Relaxed structures from a DFT study of interstitial H at the Si core of the Frank partial of vacancy type in SiC (P63mc)

They can include metastable forms and reference structures, such as a clean host or a free molecule. Learned potentials proposed many of the starting structures, and made any amorphous part.

The defect in the perfect supercell (C384HSi384, charge +3), relaxed in r2SCAN:
769
Lattice="15.992 -20.1532 0 15.992 20.1532 0 0 0 12.3107" pbc="T T T"
C 16.001 -18.281 0.004
Si 17.787 -17.628 0.002
C 17.772 -15.741 0.001
Si 15.995 -15.116 0.002
C 10.663 -13.229 0.002
C 15.994 -13.231 0.001
C 21.326 -13.227 0.001
Si 14.217 -12.596 0.001
Si 19.549 -12.595 0
C 8.887 -10.702 0.002
C 14.217 -10.704 0.002
C 19.548 -10.702 0.002
Si 10.664 -10.077 0.003
Si 15.995 -10.078 0.003
Si 21.325 -10.076 0.003
C 10.664 -8.19 0.001
C 15.994 -8.19 0.001
C 21.324 -8.189 0.001
Si 7.112 -7.557 0.002
Si 12.441 -7.557 0.002
Si 17.771 -7.557 0.002
Si 23.101 -7.557 0.002
C 7.112 -5.663 0.001
C 12.441 -5.664 0.001
C 17.77 -5.664 0.001
C 23.1 -5.662 0.001
Si 5.336 -5.039 -0.001
Si 10.665 -5.038 -0.001
Si 15.993 -5.039 0
Si 21.322 -5.038 0
Si 26.65 -5.04 0
C 5.337 -3.151 0.001
C 10.665 -3.151 0.001
C 15.994 -3.151 0.002
C 21.322 -3.15 0.002
C 26.651 -3.149 0.001
Si 3.563 -2.521 0.001
Si 8.889 -2.518 0
Si 14.217 -2.518 0
Si 19.544 -2.518 0.001
Si 24.869 -2.519 0.001
C 3.562 -0.625 0.003
C 8.889 -0.624 0.001
C 14.217 -0.624 0.001
C 19.544 -0.624 0.002
C 24.871 -0.624 0.003
C 30.192 -0.578 0.025
Si 0.14 -0.01 0.025
Si 5.343 0.001 0.002
Si 10.666 0.001 0.002
Si 15.993 0.001 0.003
Si 21.32 0.001 0.003
Si 26.636 0.005 0.008
C 5.336 1.888 0.001
C 10.665 1.889 0.001
C 15.993 1.889 0.001
C 21.321 1.889 0.002
C 26.648 1.887 0.002
Si 7.115 2.521 0.002
Si 12.442 2.521 0.002
Si 17.77 2.521 0.003
Si 23.097 2.521 0.003
Si 28.419 2.52 0.004
C 7.111 4.415 0
C 12.441 4.416 0
C 17.77 4.415 0.001
C 23.099 4.414 0.002
C 28.431 4.408 0.001
Si 5.335 5.04 0
Si 10.664 5.04 -0.001
Si 15.993 5.04 0
Si 21.322 5.04 0
Si 26.651 5.038 0.001
C 10.664 6.928 0.001
C 15.994 6.929 0.001
C 21.324 6.927 0.002
Si 8.887 7.56 0
Si 14.217 7.561 0
Si 19.547 7.56 0
Si 24.877 7.558 0.001
C 8.887 9.454 0.001
C 14.217 9.456 0.001
C 19.548 9.454 0.001
Si 10.664 10.079 0.002
Si 15.995 10.079 0.002
Si 21.326 10.077 0.002
C 10.664 11.968 0
C 15.994 11.969 0
C 21.326 11.965 0.001
Si 12.44 12.598 0.001
Si 17.772 12.597 0.001
C 12.44 14.498 -0.001
C 17.771 14.496 0
Si 15.996 15.112 -0.001
C 15.105 -15.745 1.54
Si 13.327 -15.116 1.54
Si 18.662 -15.114 1.54
C 13.329 -13.23 1.54
C 18.66 -13.228 1.54
Si 11.551 -12.596 1.54
Si 16.883 -12.596 1.539
C 11.552 -10.703 1.54
C 16.883 -10.703 1.54
C 22.214 -10.701 1.54
Si 7.999 -10.076 1.541
Si 13.329 -10.077 1.542
Si 18.66 -10.077 1.541
C 7.999 -8.189 1.54
C 13.329 -8.19 1.54
C 18.659 -8.19 1.54
C 23.99 -8.187 1.54
Si 9.777 -7.557 1.541
Si 15.106 -7.558 1.541
Si 20.436 -7.557 1.541
Si 25.766 -7.556 1.54
C 9.777 -5.663 1.539
C 15.106 -5.664 1.54
C 20.435 -5.663 1.54
C 25.765 -5.661 1.539
Si 8.001 -5.039 1.538
Si 13.329 -5.038 1.538
Si 18.657 -5.038 1.539
Si 23.986 -5.038 1.539
C 2.673 -3.152 1.54
C 8.001 -3.151 1.54
C 13.329 -3.151 1.54
C 18.658 -3.15 1.541
C 23.987 -3.15 1.541
C 29.328 -3.119 1.526
Si 6.226 -2.519 1.539
Si 11.553 -2.518 1.539
Si 16.881 -2.518 1.539
Si 22.208 -2.518 1.54
Si 27.533 -2.518 1.539
C 6.225 -0.625 1.541
C 11.553 -0.624 1.54
C 16.881 -0.624 1.54
C 22.208 -0.624 1.541
C 27.526 -0.625 1.547
Si 8.004 0.001 1.541
Si 13.33 0.001 1.541
Si 18.657 0.001 1.542
Si 23.981 0.001 1.543
C 2.672 1.887 1.542
C 8.001 1.889 1.54
C 13.329 1.889 1.54
C 18.657 1.889 1.54
C 23.985 1.888 1.541
C 29.318 1.883 1.544
Si 4.453 2.522 1.542
Si 9.778 2.521 1.541
Si 15.106 2.521 1.541
Si 20.433 2.521 1.542
Si 25.759 2.522 1.544
C 4.446 4.414 1.539
C 9.776 4.415 1.539
C 15.105 4.416 1.54
C 20.434 4.415 1.54
C 25.765 4.414 1.54
Si 8 5.04 1.538
Si 13.329 5.04 1.538
Si 18.657 5.04 1.539
Si 23.986 5.04 1.54
C 7.999 6.928 1.54
C 13.329 6.929 1.54
C 18.659 6.928 1.54
C 23.989 6.926 1.541
Si 6.222 7.559 1.539
Si 11.552 7.561 1.538
Si 16.882 7.56 1.539
Si 22.212 7.559 1.539
C 11.552 9.455 1.54
C 16.882 9.455 1.54
C 22.213 9.453 1.54
Si 7.998 10.078 1.541
Si 13.329 10.079 1.54
Si 18.66 10.078 1.541
C 13.329 11.97 1.538
C 18.66 11.967 1.539
Si 15.106 12.598 1.54
Si 20.439 12.596 1.54
C 15.106 14.498 1.538
C 20.439 14.49 1.539
Si 13.331 15.121 1.533
Si 18.664 15.111 1.54
Si 15.109 -17.634 1.552
C 0.914 -0.635 1.568
Si 2.697 0.002 1.552
Si 29.276 0.004 1.613
Si 16.895 17.622 1.55
C 15.997 -18.266 3.083
Si 17.777 -17.632 3.083
C 17.772 -15.74 3.079
Si 15.995 -15.115 3.08
C 10.663 -13.227 3.079
C 15.994 -13.229 3.079
C 21.326 -13.227 3.079
Si 14.217 -12.596 3.078
Si 19.549 -12.595 3.078
C 8.887 -10.701 3.079
C 14.217 -10.703 3.079
C 19.548 -10.702 3.079
Si 10.664 -10.077 3.08
Si 15.995 -10.078 3.08
Si 21.325 -10.076 3.08
C 10.664 -8.19 3.079
C 15.994 -8.19 3.079
C 21.324 -8.189 3.079
Si 7.112 -7.557 3.079
Si 12.441 -7.557 3.08
Si 17.771 -7.557 3.08
Si 23.101 -7.557 3.08
C 7.112 -5.663 3.078
C 12.441 -5.664 3.078
C 17.77 -5.664 3.079
C 23.1 -5.662 3.079
Si 5.336 -5.039 3.078
Si 10.665 -5.038 3.077
Si 15.993 -5.039 3.078
Si 21.322 -5.038 3.078
Si 26.652 -5.037 3.077
C 5.337 -3.151 3.079
C 10.665 -3.151 3.079
C 15.993 -3.151 3.079
C 21.322 -3.15 3.079
C 26.654 -3.149 3.078
Si 3.563 -2.521 3.081
Si 8.889 -2.518 3.078
Si 14.217 -2.518 3.078
Si 19.545 -2.518 3.079
Si 24.873 -2.519 3.079
C 3.566 -0.626 3.086
C 8.889 -0.624 3.079
C 14.217 -0.624 3.079
C 19.544 -0.624 3.08
C 24.87 -0.624 3.082
C 30.212 -0.625 3.095
Si 0.006 0.005 3.096
Si 5.344 0.001 3.083
Si 10.666 0.001 3.08
Si 15.993 0.001 3.08
Si 21.32 0.001 3.081
Si 26.638 0.003 3.09
C 5.337 1.888 3.079
C 10.665 1.889 3.078
C 15.993 1.889 3.079
C 21.321 1.889 3.08
C 26.651 1.889 3.081
Si 7.114 2.521 3.08
Si 12.442 2.521 3.08
Si 17.77 2.521 3.08
Si 23.097 2.521 3.081
Si 28.425 2.526 3.087
C 7.111 4.415 3.078
C 12.441 4.416 3.078
C 17.77 4.415 3.079
C 23.099 4.414 3.079
C 28.43 4.414 3.079
Si 5.335 5.04 3.078
Si 10.664 5.04 3.077
Si 15.993 5.041 3.077
Si 21.322 5.04 3.078
Si 26.651 5.04 3.079
C 10.664 6.928 3.078
C 15.994 6.929 3.079
C 21.324 6.928 3.079
Si 8.887 7.56 3.077
Si 14.217 7.561 3.077
Si 19.547 7.56 3.078
Si 24.877 7.559 3.078
C 8.887 9.454 3.079
C 14.217 9.456 3.078
C 19.548 9.454 3.079
Si 10.664 10.079 3.08
Si 15.994 10.079 3.079
Si 21.326 10.077 3.08
C 10.664 11.969 3.078
C 15.994 11.969 3.077
C 21.326 11.965 3.078
Si 12.441 12.601 3.077
Si 17.772 12.597 3.079
C 12.442 14.502 3.073
C 17.772 14.492 3.078
Si 15.996 15.113 3.08
C 15.996 17.004 3.081
Si 14.222 17.635 3.084
Si 15.105 -17.631 4.622
C 15.105 -15.74 4.618
Si 13.328 -15.113 4.618
Si 18.662 -15.114 4.617
C 13.328 -13.228 4.618
C 18.66 -13.228 4.618
Si 11.551 -12.595 4.617
Si 16.883 -12.596 4.617
C 11.552 -10.702 4.618
C 16.883 -10.703 4.618
C 22.214 -10.701 4.618
Si 7.999 -10.076 4.619
Si 13.329 -10.077 4.619
Si 18.66 -10.077 4.619
C 7.999 -8.189 4.617
C 13.329 -8.19 4.617
C 18.659 -8.19 4.618
C 23.99 -8.187 4.617
Si 9.777 -7.557 4.619
Si 15.106 -7.558 4.619
Si 20.436 -7.557 4.619
Si 25.766 -7.556 4.618
C 9.777 -5.663 4.617
C 15.106 -5.664 4.617
C 20.435 -5.663 4.617
C 25.766 -5.661 4.616
Si 8 -5.039 4.616
Si 13.329 -5.038 4.616
Si 18.657 -5.038 4.617
Si 23.987 -5.038 4.616
C 8.001 -3.151 4.617
C 13.329 -3.151 4.618
C 18.658 -3.151 4.618
C 23.988 -3.15 4.618
C 2.67 -3.15 4.618
C 29.32 -3.149 4.615
Si 6.226 -2.519 4.617
Si 11.553 -2.518 4.616
Si 16.881 -2.518 4.617
Si 22.209 -2.518 4.617
Si 27.541 -2.519 4.617
C 0.894 -0.625 4.624
C 6.226 -0.625 4.62
C 11.553 -0.624 4.618
C 16.88 -0.624 4.618
C 22.208 -0.624 4.619
C 27.541 -0.623 4.62
Si 2.674 0.001 4.623
Si 8.004 0.001 4.619
Si 13.33 0.001 4.619
Si 18.657 0.001 4.619
Si 23.981 0.001 4.621
Si 29.316 0.003 4.631
C 2.67 1.888 4.619
C 8.001 1.889 4.617
C 13.329 1.889 4.617
C 18.657 1.889 4.618
C 23.986 1.889 4.619
C 29.319 1.889 4.62
Si 4.449 2.521 4.619
Si 9.778 2.521 4.618
Si 15.106 2.521 4.619
Si 20.433 2.521 4.619
Si 25.76 2.523 4.62
C 4.446 4.414 4.617
C 9.776 4.415 4.617
C 15.106 4.416 4.617
C 20.434 4.415 4.618
C 25.764 4.415 4.618
Si 8 5.04 4.616
Si 13.329 5.04 4.616
Si 18.657 5.04 4.616
Si 23.986 5.04 4.617
C 7.999 6.928 4.617
C 13.329 6.929 4.617
C 18.659 6.928 4.618
C 23.989 6.927 4.618
Si 6.222 7.559 4.617
Si 11.552 7.56 4.616
Si 16.882 7.56 4.616
Si 22.212 7.559 4.617
C 11.552 9.455 4.617
C 16.882 9.455 4.617
C 22.213 9.453 4.618
Si 7.998 10.078 4.619
Si 13.329 10.079 4.618
Si 18.66 10.078 4.619
C 13.328 11.969 4.615
C 18.66 11.966 4.617
Si 15.106 12.597 4.618
Si 20.438 12.596 4.618
C 15.106 14.493 4.617
C 20.438 14.491 4.617
Si 13.329 15.115 4.616
Si 18.662 15.114 4.617
Si 16.888 17.633 4.621
C 15.995 -18.266 6.158
Si 17.774 -17.632 6.158
C 17.771 -15.74 6.156
Si 15.995 -15.114 6.156
C 10.662 -13.227 6.157
C 15.994 -13.228 6.157
C 21.326 -13.227 6.156
Si 14.217 -12.595 6.156
Si 19.549 -12.595 6.156
C 8.887 -10.701 6.157
C 14.217 -10.703 6.157
C 19.548 -10.702 6.157
Si 10.664 -10.077 6.158
Si 15.995 -10.077 6.158
Si 21.325 -10.076 6.158
C 10.664 -8.189 6.156
C 15.994 -8.19 6.156
C 21.324 -8.189 6.156
Si 7.111 -7.557 6.157
Si 12.441 -7.557 6.158
Si 17.771 -7.557 6.158
Si 23.101 -7.557 6.157
C 7.111 -5.663 6.156
C 12.441 -5.664 6.156
C 17.77 -5.664 6.156
C 23.1 -5.663 6.156
Si 5.336 -5.039 6.155
Si 10.665 -5.039 6.155
Si 15.993 -5.039 6.155
Si 21.322 -5.038 6.155
Si 26.652 -5.039 6.154
C 5.336 -3.15 6.156
C 10.665 -3.151 6.156
C 15.993 -3.151 6.157
C 21.322 -3.15 6.157
C 26.653 -3.15 6.155
Si 3.561 -2.519 6.156
Si 8.889 -2.519 6.155
Si 14.217 -2.518 6.155
Si 19.544 -2.518 6.156
Si 24.874 -2.519 6.155
C 3.559 -0.625 6.159
C 8.89 -0.624 6.157
C 14.217 -0.624 6.157
C 19.544 -0.624 6.157
C 24.874 -0.624 6.157
C 30.211 -0.626 6.159
Si 0.005 0.001 6.161
Si 5.338 0.001 6.158
Si 10.667 0.001 6.157
Si 15.993 0.001 6.158
Si 21.319 0.001 6.158
Si 26.647 0.001 6.156
C 5.336 1.888 6.156
C 10.665 1.889 6.156
C 15.993 1.889 6.156
C 21.321 1.889 6.157
C 26.652 1.889 6.157
Si 7.114 2.521 6.157
Si 12.442 2.521 6.157
Si 17.77 2.521 6.158
Si 23.096 2.522 6.158
Si 28.427 2.523 6.157
C 7.111 4.415 6.156
C 12.441 4.416 6.156
C 17.77 4.415 6.156
C 23.099 4.415 6.157
C 28.43 4.414 6.157
Si 5.335 5.039 6.155
Si 10.664 5.04 6.154
Si 15.993 5.041 6.155
Si 21.322 5.04 6.156
Si 26.652 5.04 6.156
C 10.664 6.928 6.156
C 15.994 6.929 6.156
C 21.324 6.928 6.157
Si 8.887 7.56 6.155
Si 14.216 7.561 6.155
Si 19.547 7.56 6.155
Si 24.877 7.559 6.156
C 8.887 9.453 6.156
C 14.217 9.456 6.156
C 19.548 9.454 6.156
Si 10.663 10.078 6.157
Si 15.994 10.078 6.157
Si 21.326 10.077 6.158
C 10.663 11.966 6.155
C 15.994 11.967 6.155
C 21.326 11.965 6.156
Si 12.439 12.597 6.156
Si 17.772 12.597 6.157
C 12.439 14.492 6.154
C 17.772 14.492 6.156
Si 15.996 15.114 6.155
C 15.995 17.004 6.156
Si 14.218 17.632 6.154
Si 15.105 -17.631 7.693
C 15.105 -15.741 7.696
Si 13.328 -15.113 7.694
Si 18.662 -15.114 7.694
C 13.328 -13.228 7.696
C 18.66 -13.228 7.696
Si 11.551 -12.595 7.695
Si 16.883 -12.596 7.695
C 11.552 -10.702 7.696
C 16.883 -10.703 7.696
C 22.213 -10.701 7.695
Si 7.999 -10.076 7.697
Si 13.329 -10.077 7.697
Si 18.66 -10.077 7.697
C 7.999 -8.189 7.695
C 13.329 -8.19 7.695
C 18.659 -8.19 7.695
C 23.989 -8.188 7.695
Si 9.777 -7.557 7.696
Si 15.106 -7.558 7.697
Si 20.436 -7.557 7.696
Si 25.766 -7.557 7.695
C 9.777 -5.663 7.695
C 15.106 -5.664 7.695
C 20.435 -5.663 7.695
C 25.765 -5.662 7.693
Si 8 -5.039 7.693
Si 13.329 -5.039 7.694
Si 18.657 -5.038 7.694
Si 23.986 -5.039 7.693
C 8.001 -3.151 7.695
C 13.329 -3.151 7.695
C 18.658 -3.15 7.696
C 23.987 -3.151 7.694
C 29.319 -3.151 7.691
C 2.67 -3.15 7.695
Si 6.226 -2.519 7.694
Si 11.553 -2.518 7.694
Si 16.881 -2.518 7.695
Si 22.208 -2.519 7.694
Si 27.539 -2.521 7.692
C 0.891 -0.625 7.7
C 6.225 -0.625 7.695
C 11.553 -0.624 7.695
C 16.881 -0.624 7.696
C 22.207 -0.624 7.695
C 27.539 -0.625 7.695
Si 2.673 0.001 7.696
Si 8.003 0.001 7.696
Si 13.33 0.001 7.697
Si 18.657 0.001 7.697
Si 23.98 0.001 7.694
Si 29.313 0.002 7.682
C 2.67 1.887 7.695
C 8.001 1.889 7.695
C 13.329 1.889 7.695
C 18.657 1.889 7.696
C 23.985 1.888 7.695
C 29.319 1.887 7.695
Si 4.449 2.521 7.695
Si 9.778 2.521 7.696
Si 15.106 2.521 7.696
Si 20.433 2.521 7.697
Si 25.76 2.523 7.694
C 4.446 4.414 7.695
C 9.776 4.415 7.694
C 15.106 4.416 7.695
C 20.434 4.415 7.695
C 25.764 4.414 7.695
Si 8 5.04 7.693
Si 13.329 5.04 7.693
Si 18.657 5.04 7.694
Si 23.986 5.04 7.695
C 7.999 6.927 7.695
C 13.329 6.929 7.695
C 18.659 6.928 7.695
C 23.989 6.927 7.696
Si 6.222 7.559 7.694
Si 11.552 7.56 7.694
Si 16.882 7.56 7.694
Si 22.212 7.559 7.695
C 11.552 9.454 7.695
C 16.882 9.455 7.695
C 22.213 9.453 7.696
Si 7.998 10.077 7.696
Si 13.329 10.079 7.696
Si 18.66 10.078 7.696
C 13.328 11.968 7.694
C 18.66 11.966 7.695
Si 15.106 12.597 7.695
Si 20.438 12.597 7.696
C 15.105 14.492 7.694
C 20.438 14.491 7.695
Si 13.328 15.112 7.691
Si 18.662 15.114 7.693
Si 16.887 17.633 7.692
C 15.996 -18.267 9.232
Si 17.778 -17.632 9.232
C 17.772 -15.741 9.234
Si 15.995 -15.115 9.232
C 10.663 -13.228 9.235
C 15.994 -13.23 9.235
C 21.326 -13.227 9.234
Si 14.217 -12.596 9.234
Si 19.549 -12.595 9.233
C 8.887 -10.702 9.235
C 14.217 -10.703 9.235
C 19.548 -10.702 9.235
Si 10.664 -10.077 9.236
Si 15.995 -10.078 9.236
Si 21.325 -10.076 9.236
C 10.664 -8.19 9.234
C 15.994 -8.19 9.234
C 21.324 -8.189 9.234
Si 7.111 -7.557 9.235
Si 12.441 -7.557 9.235
Si 17.771 -7.557 9.235
Si 23.101 -7.557 9.235
C 7.112 -5.663 9.233
C 12.441 -5.664 9.234
C 17.77 -5.664 9.234
C 23.1 -5.662 9.233
Si 5.336 -5.039 9.232
Si 10.665 -5.038 9.232
Si 15.993 -5.039 9.233
Si 21.322 -5.038 9.233
Si 26.65 -5.041 9.231
C 5.337 -3.151 9.233
C 10.665 -3.151 9.234
C 15.994 -3.151 9.235
C 21.322 -3.15 9.234
C 26.651 -3.152 9.231
Si 3.563 -2.521 9.231
Si 8.889 -2.518 9.233
Si 14.217 -2.518 9.233
Si 19.544 -2.518 9.234
Si 24.87 -2.521 9.232
C 3.562 -0.626 9.232
C 8.889 -0.624 9.234
C 14.217 -0.624 9.234
C 19.544 -0.624 9.235
C 24.866 -0.626 9.232
C 30.209 -0.631 9.226
Si 0.005 0.005 9.232
Si 5.342 0.001 9.233
Si 10.666 0.001 9.235
Si 15.993 0.001 9.236
Si 21.32 0.001 9.236
Si 26.63 0.002 9.22
C 5.336 1.888 9.233
C 10.665 1.889 9.233
C 15.993 1.889 9.234
C 21.321 1.889 9.235
C 26.65 1.888 9.233
Si 7.114 2.521 9.234
Si 12.442 2.521 9.235
Si 17.77 2.521 9.236
Si 23.096 2.521 9.235
Si 28.423 2.525 9.225
C 7.111 4.415 9.233
C 12.441 4.416 9.233
C 17.77 4.415 9.234
C 23.099 4.414 9.234
C 28.431 4.413 9.235
Si 5.335 5.039 9.232
Si 10.664 5.04 9.232
Si 15.993 5.04 9.233
Si 21.322 5.04 9.233
Si 26.651 5.04 9.233
C 10.664 6.928 9.234
C 15.994 6.929 9.234
C 21.324 6.927 9.235
Si 8.887 7.56 9.233
Si 14.217 7.561 9.233
Si 19.547 7.56 9.233
Si 24.877 7.559 9.233
C 8.887 9.454 9.234
C 14.217 9.455 9.234
C 19.548 9.454 9.234
Si 10.664 10.078 9.235
Si 15.995 10.078 9.235
Si 21.326 10.077 9.235
C 10.663 11.968 9.233
C 15.994 11.968 9.233
C 21.326 11.965 9.234
Si 12.44 12.598 9.234
Si 17.773 12.596 9.234
C 12.44 14.496 9.233
C 17.772 14.492 9.233
Si 15.997 15.112 9.23
C 15.996 17.004 9.232
Si 14.22 17.626 9.22
Si 29.235 -0.01 10.674
Si 15.112 -17.632 10.762
C 15.104 -15.746 10.775
Si 13.326 -15.116 10.773
Si 18.662 -15.114 10.771
C 13.329 -13.231 10.774
C 18.66 -13.228 10.773
Si 11.551 -12.596 10.773
Si 16.883 -12.596 10.772
C 11.552 -10.703 10.774
C 16.883 -10.703 10.774
C 22.214 -10.701 10.773
Si 7.999 -10.077 10.774
Si 13.329 -10.077 10.775
Si 18.66 -10.077 10.775
C 7.999 -8.189 10.773
C 13.329 -8.19 10.773
C 18.659 -8.19 10.773
C 23.989 -8.187 10.773
Si 9.777 -7.557 10.774
Si 15.106 -7.558 10.774
Si 20.436 -7.557 10.774
Si 25.766 -7.556 10.773
C 9.777 -5.663 10.772
C 15.106 -5.664 10.773
C 20.435 -5.663 10.773
C 25.765 -5.661 10.772
Si 8.001 -5.039 10.771
Si 13.329 -5.038 10.771
Si 18.657 -5.038 10.772
Si 23.986 -5.039 10.772
C 2.673 -3.151 10.772
C 8.001 -3.151 10.773
C 13.329 -3.151 10.773
C 18.658 -3.15 10.774
C 23.987 -3.15 10.773
C 29.321 -3.135 10.769
Si 6.226 -2.519 10.771
Si 11.553 -2.518 10.772
Si 16.881 -2.518 10.772
Si 22.208 -2.519 10.773
Si 27.527 -2.53 10.769
C 0.902 -0.632 10.769
C 6.225 -0.625 10.773
C 11.553 -0.624 10.773
C 16.881 -0.624 10.774
C 22.208 -0.624 10.774
C 27.508 -0.635 10.768
Si 2.691 0.002 10.769
Si 8.003 0.001 10.774
Si 13.33 0.001 10.774
Si 18.657 0.001 10.775
Si 23.98 0.001 10.774
C 2.672 1.887 10.772
C 8.001 1.889 10.772
C 13.329 1.889 10.773
C 18.657 1.889 10.773
C 23.985 1.888 10.773
C 29.314 1.873 10.77
Si 4.452 2.522 10.773
Si 9.778 2.521 10.773
Si 15.106 2.521 10.774
Si 20.433 2.521 10.774
Si 25.758 2.522 10.773
C 4.446 4.414 10.772
C 9.776 4.415 10.772
C 15.106 4.416 10.773
C 20.434 4.415 10.773
C 25.765 4.413 10.773
Si 8 5.04 10.771
Si 13.329 5.04 10.771
Si 18.657 5.04 10.772
Si 23.986 5.04 10.772
C 7.999 6.928 10.773
C 13.329 6.929 10.773
C 18.659 6.928 10.773
C 23.989 6.926 10.774
Si 6.222 7.559 10.772
Si 11.552 7.56 10.771
Si 16.882 7.56 10.772
Si 22.212 7.559 10.772
C 11.552 9.455 10.773
C 16.882 9.455 10.773
C 22.213 9.453 10.773
Si 7.998 10.078 10.774
Si 13.329 10.079 10.774
Si 18.66 10.078 10.774
C 13.329 11.969 10.772
C 18.66 11.967 10.773
Si 15.106 12.597 10.773
Si 20.439 12.596 10.773
C 15.106 14.496 10.772
C 20.439 14.49 10.772
Si 13.328 15.113 10.771
Si 18.664 15.112 10.77
Si 16.896 17.625 10.763
H 30.364 0.49 12.079
C 15.998 17.018 12.309
Si 14.229 17.608 12.292
